Relaxed structures: Pm-3m ThRh3(111) on P-62m Pd2Si(0001)

4 cells of ThRh3(111) on 3 of Pd2Si(0001), with [1-10] along [1-100]; the film is strained by −3.3% and −3.3% in the plane and +2.9% along its normal. The learned potential PET-MAD placed the film on the substrate, for up to three pairs of terminations. DFT then relaxed up to 6 Å on each side of the interface, with the rest of the substrate held and the rest of the film rigid, and the same atoms of each slab alone.

The interface (72 Pd, 60 Rh, 36 Si and 20 Th atoms), relaxed in r2SCAN+rVV10:
188
Lattice="0 11.1988 0 -9.6984 -5.5994 0 0 0 38.4" pbc="T T F"
Si -6.466 0.002 7
Si 0 0.002 7
Si -3.233 5.601 7
Pd -7.697 -2.128 7.129
Pd -4.004 0 7.127
Pd -7.698 2.133 7.127
Pd -1.232 2.133 7.127
Pd -4.464 3.471 7.129
Pd -7.237 5.6 7.127
Pd -0.771 5.6 7.127
Pd -4.465 7.732 7.127
Pd -1.231 9.07 7.129
Si -6.466 -3.731 8.584
Si -3.232 -1.864 8.588
Si -3.234 1.868 8.584
Si -6.465 3.735 8.588
Si 0 3.735 8.588
Si -0.001 7.467 8.584
Pd -8.834 -4.1 8.777
Pd -5.6 -1.497 8.777
Pd -8.194 0.002 8.779
Pd -1.729 0.002 8.779
Pd -5.601 1.499 8.777
Pd -8.833 4.103 8.777
Pd -2.368 4.103 8.777
Pd -4.961 5.601 8.779
Pd -2.368 7.099 8.777
Pd -7.744 -2.21 10.507
Si -6.465 0 10.492
Pd -3.911 0 10.507
Si 0 0 10.492
Pd -7.745 2.211 10.507
Pd -1.28 2.211 10.507
Pd -4.511 3.389 10.507
Pd -7.144 5.6 10.507
Si -3.232 5.599 10.492
Pd -0.679 5.6 10.507
Pd -4.512 7.81 10.507
Pd -1.278 8.988 10.507
Pd -8.842 -4.116 12.216
Si -6.466 -3.733 12.216
Si -3.233 -1.866 12.216
Pd -5.609 -1.483 12.216
Pd -8.178 0 12.216
Pd -1.712 0 12.216
Pd -5.609 1.483 12.216
Si -3.233 1.867 12.216
Si -6.466 3.733 12.216
Si 0 3.733 12.216
Pd -8.842 4.116 12.216
Pd -2.377 4.116 12.216
Pd -4.945 5.599 12.216
Pd -2.377 7.082 12.216
Si 0 7.466 12.216
Pd -7.737 -2.203 13.961
Si -6.466 0 13.961
Pd -3.922 0 13.961
Si 0 0 13.961
Pd -7.737 2.203 13.961
Pd -1.272 2.203 13.961
Pd -4.505 3.396 13.961
Pd -7.155 5.599 13.961
Si -3.233 5.599 13.961
Pd -0.689 5.599 13.961
Pd -4.505 7.802 13.961
Pd -1.272 8.996 13.961
Si 0 7.467 15.513
Si -9.689 -1.881 15.562
Si -3.254 -1.867 15.566
Si -6.457 3.749 15.563
Pd -8.867 -4.134 15.749
Pd -5.615 -1.456 15.745
Pd -1.734 0.036 15.685
Pd -8.154 0.07 15.697
Pd -5.564 1.485 15.683
Si -3.231 1.864 15.735
Pd -8.918 4.104 15.693
Pd -2.398 4.076 15.686
Pd -4.919 5.588 15.745
Pd -2.33 7.024 15.696
Si -6.467 -3.733 15.883
Pd -7.191 5.41 17.349
Pd -7.878 -2.08 17.35
Pd -7.54 2.322 17.372
Pd -0.686 5.364 17.376
Pd -4.335 7.858 17.351
Pd -1.476 9.108 17.376
Si -0.101 -0.002 17.496
Si -6.416 0.087 17.49
Si -3.187 5.51 17.492
Pd -3.899 0.114 17.591
Pd -1.385 2.162 17.596
Pd -4.419 3.318 17.595
Si -0.002 7.464 18.329
Pd -8.684 -4.099 18.999
Pd -5.671 -1.621 18.996
Pd -5.042 5.721 19.001
Si -9.664 -1.846 19.071
Pd -8.232 0.12 19.142
Si -6.503 3.749 19.065
Pd -8.921 4.011 19.148
Pd -2.25 7.065 19.147
Si -3.235 9.287 19.066
Pd -5.718 1.479 19.349
Pd -2.326 4.207 19.35
Pd -1.662 -0.101 19.356
Si -6.459 -3.73 19.771
Si -3.232 1.861 19.76
Rh -7.203 3.236 21.266
Rh -0.044 4.61 21.274
Rh -2.436 8.925 21.273
Rh -7.353 -2.272 21.371
Rh -7.288 5.956 21.37
Rh -4.744 7.486 21.375
Th -9.696 1.856 21.524
Th -4.864 -0.9 21.662
Rh -7.282 0.446 21.671
Th -0.024 1.816 21.663
Th -4.796 4.643 21.659
Rh -9.672 4.65 21.672
Rh -2.426 6.07 21.671
Rh -2.455 0.518 21.773
Rh -4.774 1.855 21.763
Rh -2.446 3.196 21.765
Th -6.453 7.464 23.895
Rh -8.855 -2.333 23.98
Rh -6.472 -0.922 24.03
Rh -8.867 0.473 23.992
Th -6.484 1.899 24.036
Rh -8.891 3.263 23.993
Rh -6.478 4.683 23.973
Th -1.556 4.675 24.034
Rh -8.881 6.041 24.03
Rh -4.013 6.059 24.029
Rh -1.607 7.454 23.996
Rh -4.035 8.831 23.978
Th -1.62 10.218 24.035
Rh -4.051 0.45 24.09
Rh -1.591 1.855 24.089
Rh -4.025 3.279 24.087
Rh -8.068 -3.73 26.444
Rh -5.643 -2.329 26.442
Th -8.068 -0.931 26.444
Rh -3.219 -0.931 26.444
Rh -5.644 0.468 26.444
Rh -0.793 0.47 26.442
Rh -8.068 1.869 26.444
Th -3.219 1.869 26.444
Rh -5.643 3.27 26.442
Rh -0.795 3.268 26.444
Th -8.068 4.669 26.444
Rh -3.219 4.669 26.444
Rh -5.644 6.067 26.444
Rh -0.793 6.07 26.442
Th -3.219 7.468 26.444
Rh -0.795 8.867 26.444
Th -9.683 -3.733 28.844
Rh -7.249 -2.354 28.833
Th -4.834 -0.933 28.844
Rh -2.4 0.446 28.833
Rh -7.251 0.48 28.838
Th -9.683 1.867 28.844
Rh -4.853 1.864 28.839
Rh -7.249 3.246 28.833
Rh -2.402 3.279 28.838
Th -4.834 4.666 28.844
Rh -0.003 4.664 28.839
Rh -2.4 6.045 28.833
Rh -7.251 6.079 28.838
Rh -4.853 7.464 28.839
Rh -2.402 8.879 28.838
Rh -0.003 10.264 28.839
Rh -8.864 -2.314 31.155
Rh -6.472 -0.94 31.153
Rh -8.863 0.437 31.155
Rh -4.015 0.485 31.155
Rh -1.623 1.86 31.153
Rh -4.013 3.236 31.155
Rh -8.864 3.285 31.155
Rh -6.472 4.66 31.153
Rh -8.863 6.036 31.155
Rh -4.015 6.085 31.155
Rh -1.623 7.459 31.153
Rh -4.013 8.836 31.155
Th -6.452 1.862 31.437
Th -1.603 4.662 31.437
Th -6.452 7.462 31.437
Th -1.603 10.261 31.437

The strained slab of Pm-3m ThRh3(111) alone (60 Rh and 20 Th atoms), relaxed in r2SCAN+rVV10:
80
Lattice="0 11.1988 0 -9.6984 -5.5994 0 0 0 23.04" pbc="T T F"
Th -4.856 -0.965 6.519
Th -0.007 1.835 6.519
Th -4.856 4.635 6.519
Th -0.007 7.434 6.519
Rh -7.29 -2.349 6.791
Rh -9.689 -0.964 6.791
Rh -7.285 0.429 6.801
Rh -2.441 0.45 6.791
Rh -4.84 1.835 6.791
Rh -7.29 3.25 6.791
Rh -2.436 3.229 6.801
Rh -9.689 4.635 6.791
Rh -7.285 6.029 6.801
Rh -2.441 6.05 6.791
Rh -4.84 7.435 6.791
Rh -2.436 8.828 6.801
Rh -8.893 -5.13 9.105
Rh -8.896 -2.365 9.107
Rh -4.044 -2.33 9.105
Rh -6.444 -0.945 9.104
Rh -4.047 0.435 9.107
Rh -8.893 0.47 9.105
Th -6.46 1.855 9.111
Rh -1.594 1.855 9.104
Rh -8.896 3.235 9.107
Rh -4.044 3.269 9.105
Rh -6.444 4.655 9.104
Th -1.611 4.655 9.111
Rh -4.047 6.034 9.107
Th -6.46 7.455 9.111
Rh -1.594 7.454 9.104
Th -1.611 10.255 9.111
Rh -8.074 -3.738 11.522
Rh -5.648 -2.337 11.521
Th -8.074 -0.939 11.522
Rh -3.224 -0.939 11.522
Rh -5.65 0.46 11.522
Rh -0.799 0.462 11.521
Rh -8.074 1.861 11.522
Th -3.225 1.861 11.522
Rh -5.648 3.262 11.521
Rh -0.8 3.26 11.522
Th -8.074 4.661 11.522
Rh -3.224 4.661 11.522
Rh -5.65 6.059 11.522
Rh -0.799 6.062 11.521
Th -3.225 7.46 11.522
Rh -0.8 8.859 11.522
Th -9.688 -3.741 13.922
Rh -7.255 -2.362 13.912
Th -4.839 -0.941 13.922
Rh -2.405 0.438 13.912
Rh -7.257 0.472 13.917
Th -9.688 1.859 13.922
Rh -4.858 1.856 13.918
Rh -7.255 3.238 13.912
Rh -2.408 3.271 13.917
Th -4.839 4.658 13.922
Rh -0.009 4.656 13.918
Rh -2.405 6.037 13.912
Rh -7.257 6.071 13.917
Rh -4.858 7.456 13.918
Rh -2.408 8.871 13.917
Rh -0.009 10.256 13.918
Rh -8.87 -2.322 16.233
Rh -6.478 -0.948 16.232
Rh -8.868 0.429 16.233
Rh -4.02 0.477 16.233
Rh -1.628 1.852 16.232
Rh -4.019 3.228 16.233
Rh -8.87 3.277 16.233
Rh -6.478 4.652 16.232
Rh -8.868 6.028 16.233
Rh -4.02 6.077 16.233
Rh -1.628 7.451 16.232
Rh -4.019 8.828 16.233
Th -6.458 1.854 16.516
Th -1.608 4.654 16.516
Th -6.458 7.453 16.516
Th -1.608 10.253 16.516

The interface (72 Pd, 60 Rh, 36 Si and 20 Th atoms), relaxed in r2SCAN+rVV10:
188
Lattice="0 11.1988 0 -9.6984 -5.5994 0 0 0 38.4" pbc="T T F"
Pd -8.812 -4.056 7.107
Pd -5.575 -1.54 7.106
Pd -8.248 -0.004 7.107
Pd -1.782 -0.004 7.107
Pd -5.579 1.543 7.107
Pd -8.808 4.059 7.106
Pd -2.342 4.059 7.106
Pd -5.015 5.595 7.107
Pd -2.346 7.143 7.107
Si -6.467 -3.732 7.377
Si -3.235 -1.866 7.402
Si -3.234 1.868 7.377
Si -6.468 3.733 7.402
Si -0.002 3.733 7.402
Si -0.002 7.467 7.377
Si -6.466 0 8.73
Si 0 0 8.73
Si -3.233 5.599 8.73
Pd -7.717 -2.179 8.838
Pd -3.952 0.008 8.837
Pd -7.731 2.173 8.836
Pd -1.265 2.173 8.836
Pd -4.484 3.42 8.838
Pd -7.185 5.607 8.837
Pd -0.719 5.607 8.837
Pd -4.498 7.773 8.836
Pd -1.252 9.019 8.838
Pd -8.848 -4.12 10.554
Si -6.467 -3.731 10.627
Si -9.697 -1.865 10.621
Si -3.232 -1.864 10.621
Pd -5.611 -1.476 10.554
Pd -8.171 0 10.555
Pd -1.705 0 10.555
Pd -5.615 1.479 10.554
Si -3.234 1.868 10.627
Si -6.464 3.735 10.621
Pd -8.844 4.123 10.554
Pd -2.378 4.123 10.554
Pd -4.938 5.599 10.555
Pd -2.382 7.078 10.554
Si -0.001 7.467 10.627
Pd -7.737 -2.203 12.294
Si -6.466 0 12.294
Pd -3.922 0 12.294
Si 0 0 12.294
Pd -7.737 2.203 12.294
Pd -1.272 2.203 12.294
Pd -4.505 3.396 12.294
Pd -7.155 5.599 12.294
Si -3.233 5.599 12.294
Pd -0.689 5.599 12.294
Pd -4.505 7.802 12.294
Pd -1.272 8.996 12.294
Pd -8.842 -4.116 14.04
Si -6.466 -3.733 14.04
Si -3.233 -1.866 14.04
Pd -5.609 -1.483 14.04
Pd -8.178 0 14.04
Pd -1.712 0 14.04
Pd -5.609 1.483 14.04
Si -3.233 1.867 14.04
Si -6.466 3.733 14.04
Si 0 3.733 14.04
Pd -8.842 4.116 14.04
Pd -2.377 4.116 14.04
Pd -4.945 5.599 14.04
Pd -2.377 7.082 14.04
Si 0 7.466 14.04
Pd -7.641 -2.287 15.701
Pd -7.632 2.292 15.704
Pd -0.785 5.6 15.732
Si -6.328 0.002 15.752
Si -0.039 0.004 15.796
Pd -1.449 2.13 15.823
Pd -4.538 3.411 15.825
Pd -7.147 5.606 15.843
Si -3.294 5.6 15.825
Pd -4.531 7.791 15.824
Pd -1.436 9.064 15.814
Pd -3.844 -0.002 15.89
Pd -8.19 0.002 17.116
Si -0.125 3.768 17.31
Si -0.119 7.436 17.308
Pd -8.928 -4.019 17.419
Pd -8.923 4.022 17.415
Si -6.489 -3.691 17.51
Si -6.48 3.691 17.518
Pd -5.683 -1.473 17.554
Pd -5.675 1.468 17.561
Pd -2.434 4.176 17.581
Pd -2.426 7.032 17.584
Si -3.165 1.894 17.678
Pd -4.924 5.605 17.678
Si -3.17 9.302 17.658
Pd -1.561 -0.004 17.76
Pd -7.357 5.599 18.872
Pd -8.027 -1.878 19.025
Pd -3.926 -0.012 19.034
Pd -8.02 1.883 19.024
Pd -0.448 5.602 19.02
Pd -1.137 2.41 19.283
Pd -4.46 3.261 19.264
Pd -4.457 7.948 19.269
Pd -1.117 8.795 19.293
Si -6.246 -0.007 19.575
Si -9.614 5.597 19.574
Si -5.439 5.606 20.11
Th -2.458 5.614 21.095
Rh -4.991 -1.391 21.331
Rh -4.995 1.414 21.317
Rh -7.613 0.015 21.384
Rh -0.153 4.169 21.412
Rh -0.152 7.05 21.418
Th -7.357 -2.845 21.469
Th -2.552 0.013 21.507
Rh -0.108 1.382 21.524
Rh -2.584 2.806 21.528
Th -7.352 2.872 21.467
Rh -2.587 8.413 21.522
Rh -0.103 9.835 21.545
Rh -7.417 5.611 21.589
Rh -4.842 4.12 21.752
Rh -4.85 7.098 21.753
Th -5.814 0 23.837
Rh -0.941 5.603 23.812
Rh -8.229 -4.183 23.925
Rh -5.81 -2.787 23.948
Rh -8.227 -1.391 23.886
Rh -3.39 -1.405 23.912
Rh -0.95 0.002 23.923
Rh -8.219 1.405 23.883
Rh -3.393 1.415 23.912
Th -0.959 2.82 23.925
Rh -8.231 4.196 23.929
Th -0.958 8.381 23.929
Rh -5.809 2.793 23.952
Rh -3.33 4.246 23.951
Th -5.812 5.605 24.019
Rh -3.333 6.964 23.951
Rh -9.034 -2.799 26.342
Rh -6.613 -1.399 26.344
Th -9.036 0.001 26.344
Rh -4.185 0 26.342
Rh -6.611 1.4 26.344
Rh -1.763 1.4 26.344
Rh -9.034 2.8 26.342
Th -4.187 2.8 26.344
Rh -6.613 4.2 26.344
Rh -1.762 4.2 26.344
Th -9.036 5.6 26.344
Rh -4.185 5.6 26.342
Rh -6.611 7 26.344
Rh -1.763 7 26.344
Th -4.187 8.4 26.344
Rh -1.762 9.799 26.344
Th -7.421 -2.802 28.744
Rh -5.008 -1.387 28.739
Rh -7.406 -0.002 28.738
Th -2.571 -0.002 28.744
Rh -5.01 1.379 28.733
Rh -0.158 1.413 28.739
Th -7.421 2.797 28.744
Rh -2.557 2.798 28.738
Rh -5.008 4.213 28.739
Rh -0.16 4.179 28.733
Rh -7.406 5.597 28.738
Th -2.571 5.597 28.744
Rh -5.01 6.979 28.733
Rh -0.158 7.012 28.739
Rh -2.557 8.397 28.738
Rh -0.16 9.778 28.733
Rh -8.249 -4.227 31.055
Rh -5.783 -2.802 31.055
Rh -8.246 -1.386 31.053
Rh -3.4 -1.428 31.055
Rh -0.934 -0.002 31.055
Rh -8.249 1.372 31.055
Rh -3.397 1.413 31.053
Rh -5.783 2.798 31.055
Rh -8.246 4.213 31.053
Rh -3.4 4.172 31.055
Rh -0.934 5.597 31.055
Rh -3.397 7.013 31.053
Th -5.809 -0.003 31.337
Th -0.96 2.797 31.337
Th -5.809 5.597 31.337
Th -0.96 8.396 31.337
